Relaxed structures from a DFT study of gaseous ZnBr2; name: zinc dibromide

They can include metastable forms and fragments. An ion may have rearranged or come apart. Learned potentials proposed many of the starting structures.

The neutral form of ZnBr2 (2 Br and 1 Zn atoms, singlet), relaxed in ωB97X-D3(BJ):
3
pbc="F F F"
Zn 0 0 0
Br -1.9 0.391 1.079
Br 1.9 -0.391 -1.079

The cation of ZnBr2 (2 Br and 1 Zn atoms, charge +1, doublet), relaxed in ωB97X-D3(BJ):
3
pbc="F F F"
Zn 0.063 -0.014 -0.033
Br -1.999 0.397 1.106
Br 1.936 -0.383 -1.073

The anion of ZnBr2 (2 Br and 1 Zn atoms, charge -1, doublet), relaxed in ωB97X-D3(BJ):
3
pbc="F F F"
Zn 0.119 -0.692 0.46
Br -1.836 0.709 0.775
Br 1.717 -0.017 -1.235
